Relaxed point defects in Zn8SeS7 (Pmn21)

Each is one defect in a periodic cell, named by the atoms that it adds and removes. Nearby atoms may have rearranged, and its site needn't be the most stable one. Unless it was free, the lattice is the bulk crystal's, which may come from another functional.

P in place of one S atom (PS55Se8Zn64, charge -1), relaxed in r2SCAN+rVV10:
128
Lattice="-7.6277 0 6.2616 7.6277 0 6.2616 0 26.4353 0" pbc="T T T"
Zn -0.001 7.216 0.026
Zn 0 13.762 0.02
Zn -0.001 20.302 0.021
Se -0.003 0.628 2.273
S -1.915 3.971 2.299
S 1.908 3.974 2.297
S -1.908 23.551 2.342
S 1.904 23.554 2.342
S -0.002 7.224 2.358
S -1.904 10.498 2.353
S 1.902 10.497 2.353
S 0 13.761 2.353
S -1.907 17.025 2.352
S 1.907 17.026 2.351
S -0.001 20.29 2.354
Zn -1.887 25.789 3.028
Zn 1.882 25.792 3.03
Zn -3.814 9.406 3.143
Zn -0.001 9.396 3.149
Zn 3.812 9.406 3.143
Zn -3.814 15.946 3.143
Zn 0 15.948 3.144
Zn 3.814 15.946 3.143
Zn -3.803 2.911 3.152
Zn -0.002 2.933 3.205
Zn 3.794 2.912 3.151
Zn -1.913 6.119 3.154
Zn 1.909 6.122 3.154
Zn -1.906 12.672 3.154
Zn 1.906 12.672 3.154
Zn -1.907 19.217 3.152
Zn 1.906 19.217 3.152
Zn -3.814 22.495 3.151
Zn -0.001 22.495 3.153
Zn 3.809 22.495 3.151
Se -5.711 25.807 5.433
Se -1.903 25.796 5.439
Se 1.898 25.794 5.44
Se 5.704 25.809 5.434
S -3.832 2.883 5.466
P -0.002 2.876 5.461
S 3.823 2.883 5.463
S -5.727 6.161 5.477
S -1.939 6.158 5.481
S 1.935 6.161 5.48
S 5.723 6.162 5.478
S -3.819 9.428 5.479
S -0.001 9.402 5.485
S 3.816 9.428 5.479
S -5.723 12.683 5.488
S -1.908 12.681 5.488
S 1.907 12.681 5.488
S 5.722 12.683 5.488
S -3.814 15.947 5.481
S -0.001 15.946 5.481
S 3.814 15.947 5.481
S -5.726 19.204 5.487
S -1.907 19.204 5.486
S 1.905 19.204 5.487
S 5.725 19.204 5.486
S -3.819 22.453 5.48
S -0.002 22.462 5.482
S 3.817 22.453 5.479
Zn -3.8 0.676 6.147
Zn -0.002 0.726 6.138
Zn 3.792 0.678 6.15
Zn -5.731 3.945 6.246
Zn 5.718 3.945 6.248
Zn -1.854 3.907 6.255
Zn 1.846 3.913 6.255
Zn -3.82 7.224 6.283
Zn -0.003 7.174 6.253
Zn 3.817 7.225 6.284
Zn -5.726 10.482 6.277
Zn -1.904 10.477 6.277
Zn 1.902 10.477 6.277
Zn 5.725 10.482 6.277
Zn -3.814 13.76 6.281
Zn 0 13.759 6.28
Zn 3.814 13.76 6.281
Zn -5.722 17.022 6.276
Zn -1.907 17.023 6.277
Zn 1.906 17.022 6.277
Zn 5.721 17.023 6.277
Zn -3.816 20.288 6.28
Zn -0.001 20.296 6.281
Zn 3.816 20.288 6.28
Zn -5.72 23.542 6.284
Zn -1.916 23.544 6.281
Zn 1.913 23.541 6.281
Zn 5.716 23.544 6.285
Se -3.825 0.614 8.564
Se -0.003 0.591 8.577
Se 3.82 0.614 8.566
S -1.93 3.973 8.613
S 1.921 3.971 8.613
S -3.817 7.235 8.617
S -0.002 7.221 8.599
S 3.814 7.234 8.618
S -1.906 10.497 8.615
S 1.904 10.498 8.615
S -3.815 13.758 8.615
S -0.001 13.76 8.614
S 3.814 13.758 8.615
S -1.907 17.026 8.614
S 1.907 17.026 8.613
S -3.816 20.288 8.614
S 0 20.288 8.615
S 3.814 20.289 8.614
S -1.912 23.548 8.604
S 1.908 23.548 8.603
Zn -1.915 25.782 9.285
Zn 1.91 25.781 9.284
Zn -0.007 2.904 9.371
Zn -1.91 6.133 9.408
Zn 1.906 6.132 9.407
Zn -0.001 9.391 9.398
Zn -1.906 12.672 9.415
Zn 1.906 12.673 9.415
Zn 0 15.947 9.405
Zn -1.908 19.218 9.413
Zn 1.907 19.218 9.414
Zn -0.002 22.495 9.41
S -0.007 2.868 11.703
S 0 9.416 11.737
S -0.001 15.948 11.742
S -0.003 22.469 11.739
Zn -0.003 0.654 12.399

P in place of one S atom (PS55Se8Zn64, charge +1), loosely relaxed in r2SCAN+rVV10:
128
Lattice="-7.6277 0 6.2616 7.6277 0 6.2616 0 26.4353 0" pbc="T T T"
Zn 0 13.748 0.025
Zn 0 7.265 0.166
S -1.915 23.535 2.169
S 1.914 23.535 2.169
Se 0 0.5 2.324
S -1.911 17.021 2.3
S 1.91 17.021 2.3
S 0 20.288 2.255
S -1.903 10.499 2.437
S 1.903 10.499 2.437
S 0 13.758 2.356
S -1.916 3.99 2.46
S 1.915 3.99 2.46
S 0 7.23 2.495
Zn 0 2.85 2.718
Zn -2.029 25.675 2.937
Zn 2.028 25.675 2.937
Zn 0 22.474 3.01
Zn 0 15.95 3.112
Zn -1.914 19.21 3.066
Zn 1.914 19.209 3.067
Zn -3.806 9.442 3.247
Zn 3.806 9.442 3.247
Zn -1.904 12.704 3.187
Zn 1.904 12.704 3.187
Zn -3.814 2.919 3.253
Zn 3.813 2.92 3.252
Zn -1.892 6.189 3.325
Zn 1.891 6.189 3.325
Zn 0 9.439 3.254
Se -5.765 25.859 5.236
Se 5.765 25.86 5.236
Zn 0 0.421 5.258
S -3.838 22.435 5.349
S 0 22.441 5.346
S 3.838 22.435 5.349
Se -2.04 25.697 5.349
Se 2.039 25.697 5.349
S -5.729 19.194 5.394
S -1.916 19.204 5.398
S 1.915 19.204 5.398
S 5.729 19.194 5.394
S -5.713 12.657 5.519
S -1.904 12.658 5.52
S 1.904 12.658 5.521
S 5.714 12.658 5.519
S -3.816 15.937 5.452
S 0 15.939 5.452
S 3.815 15.937 5.452
S -3.81 2.902 5.552
S 3.81 2.902 5.552
S -1.886 6.034 5.645
S 1.886 6.034 5.645
S -5.715 6.187 5.637
S 5.715 6.187 5.636
S -3.797 9.386 5.58
S 0 9.373 5.585
S 3.797 9.386 5.58
Zn -3.873 0.676 6.072
Zn 3.873 0.676 6.072
Zn -5.73 23.539 6.104
Zn 5.729 23.539 6.104
Zn -5.725 17.013 6.224
Zn -1.908 17.017 6.221
Zn 1.908 17.018 6.222
Zn 5.724 17.013 6.224
Zn 0 20.25 6.179
Zn -3.832 20.252 6.186
Zn 3.832 20.251 6.187
Zn -1.92 23.408 6.184
Zn 1.919 23.408 6.183
P 0 2.419 6.284
Zn -3.811 13.76 6.288
Zn 0 13.76 6.288
Zn 3.811 13.759 6.288
Zn -5.686 4.006 6.358
Zn 5.685 4.006 6.358
Zn -3.769 7.218 6.417
Zn 0 7.195 6.401
Zn 3.769 7.218 6.417
Zn -5.706 10.487 6.362
Zn -1.899 10.488 6.365
Zn 1.898 10.488 6.365
Zn 5.705 10.487 6.362
Zn -1.87 3.835 6.496
Zn 1.87 3.835 6.496
Se 0.001 1.012 8.28
Se -3.841 0.688 8.49
Se 3.84 0.688 8.49
S -3.802 20.301 8.518
S 0 20.307 8.511
S 3.802 20.301 8.518
S -1.887 23.617 8.487
S 1.886 23.617 8.487
S -3.815 13.751 8.62
S 0 13.751 8.622
S 3.814 13.751 8.62
S -1.905 17.019 8.56
S 1.905 17.019 8.56
S 0 7.24 8.737
S -1.909 10.492 8.7
S 1.909 10.492 8.7
S -1.951 4.064 8.814
S 1.951 4.064 8.814
S -3.841 7.238 8.75
S 3.84 7.238 8.75
Zn -1.882 25.875 9.033
Zn 1.882 25.874 9.034
Zn -1.899 19.206 9.325
Zn 1.898 19.206 9.325
Zn -3.799 22.487 9.281
Zn 0 22.483 9.29
Zn 3.799 22.487 9.281
Zn -1.909 12.697 9.448
Zn 1.908 12.697 9.448
Zn -3.812 15.943 9.375
Zn 0 15.945 9.378
Zn 3.811 15.943 9.375
Zn 0 9.439 9.509
Zn 0 3.109 9.607
Zn -1.924 6.253 9.576
Zn 1.924 6.253 9.577
S 0 22.45 11.613
S 0 15.926 11.716
S 0 9.418 11.846
S -0.001 2.894 11.896
Zn 0 0.637 12.385
Zn 0 20.258 12.448

P in place of one S atom (PS55Se8Zn64, atomic moments summing to 0.7 μB), relaxed in r2SCAN+rVV10:
128
Lattice="-7.6277 0 6.2616 7.6277 0 6.2616 0 26.4353 0" pbc="T T T"
Zn -0.002 7.223 0.029
Zn -0.001 13.76 0.023
Zn -0.003 20.281 0.011
Se -0.004 0.598 2.3
S -1.909 17.027 2.35
S -0.002 20.291 2.344
S -1.913 23.557 2.325
S 1.905 23.556 2.326
S -1.904 3.958 2.361
S 1.895 3.955 2.362
S -0.002 7.222 2.362
S -1.91 10.489 2.356
S 1.901 10.489 2.356
S -0.001 13.757 2.356
S 1.906 17.026 2.351
Zn -1.913 25.762 3.027
Zn 1.905 25.762 3.026
Zn -3.815 15.946 3.144
Zn -0.002 15.947 3.145
Zn 3.813 15.945 3.145
Zn -1.91 19.213 3.147
Zn 1.905 19.212 3.146
Zn -0.004 22.484 3.129
Zn 3.812 22.482 3.131
Zn -3.818 2.903 3.165
Zn -0.005 2.873 3.172
Zn 3.813 2.904 3.162
Zn -1.909 6.145 3.165
Zn 1.905 6.143 3.165
Zn -3.816 9.414 3.155
Zn -0.004 9.412 3.154
Zn 3.806 9.414 3.156
Zn -1.908 12.672 3.154
Zn 1.905 12.672 3.155
Se -5.728 25.824 5.425
Se -1.93 25.774 5.439
Se 1.92 25.777 5.44
Se 5.72 25.824 5.426
S -3.839 2.887 5.485
P -0.004 2.855 5.525
S 3.828 2.885 5.481
S -5.731 6.133 5.496
S 5.724 6.134 5.496
S -1.928 6.162 5.493
S 1.92 6.162 5.492
S -3.822 9.416 5.49
S -0.003 9.408 5.488
S 3.815 9.414 5.491
S -5.723 12.681 5.487
S -1.908 12.678 5.488
S 1.905 12.678 5.488
S 5.72 12.681 5.487
S -3.817 15.946 5.482
S -0.002 15.946 5.481
S 3.812 15.946 5.482
S -5.73 19.201 5.476
S -1.912 19.202 5.478
S 1.906 19.202 5.477
S 5.724 19.201 5.478
S -3.83 22.449 5.463
S -0.003 22.449 5.462
S 3.821 22.45 5.463
Zn -0.006 0.645 6.073
Zn -3.811 0.674 6.143
Zn 3.803 0.674 6.144
Zn -5.739 3.943 6.284
Zn -1.872 3.945 6.257
Zn 1.865 3.945 6.257
Zn 5.724 3.944 6.283
Zn -3.827 7.227 6.287
Zn -0.004 7.213 6.281
Zn 3.818 7.224 6.289
Zn -5.728 10.49 6.28
Zn -1.91 10.485 6.28
Zn 1.903 10.485 6.28
Zn 5.721 10.49 6.28
Zn -3.815 13.759 6.284
Zn -0.001 13.76 6.284
Zn 3.812 13.759 6.284
Zn -5.725 17.017 6.279
Zn -1.91 17.017 6.278
Zn 1.905 17.018 6.279
Zn 5.72 17.016 6.278
Zn -3.823 20.266 6.27
Zn -0.003 20.267 6.27
Zn 3.816 20.266 6.27
Zn -5.726 23.534 6.266
Zn -1.918 23.492 6.269
Zn 1.911 23.494 6.269
Zn 5.718 23.534 6.266
Se -0.004 0.637 8.534
Se -3.826 0.616 8.563
Se 3.818 0.616 8.564
S -1.924 3.978 8.616
S 1.917 3.975 8.617
S -3.822 7.228 8.621
S -0.004 7.225 8.622
S 3.815 7.227 8.623
S -1.914 10.487 8.617
S 1.904 10.486 8.617
S -3.815 13.756 8.618
S -0.001 13.757 8.618
S 3.812 13.756 8.618
S -1.909 17.027 8.611
S 1.906 17.026 8.613
S -3.815 20.29 8.604
S -0.003 20.295 8.605
S 3.811 20.291 8.603
S -1.911 23.566 8.592
S 1.903 23.566 8.592
Zn -1.907 25.787 9.264
Zn 1.899 25.787 9.263
Zn -0.005 2.93 9.399
Zn -1.914 6.156 9.418
Zn 1.906 6.153 9.418
Zn -0.005 9.413 9.41
Zn -1.908 12.671 9.415
Zn 1.905 12.67 9.415
Zn -0.002 15.946 9.405
Zn -1.908 19.212 9.408
Zn 1.903 19.213 9.406
Zn -0.005 22.488 9.396
Zn 3.808 22.483 9.393
S -0.007 2.867 11.726
S -0.003 9.409 11.748
S -0.002 15.945 11.742
S -0.004 22.466 11.727
Zn -0.004 0.662 12.408
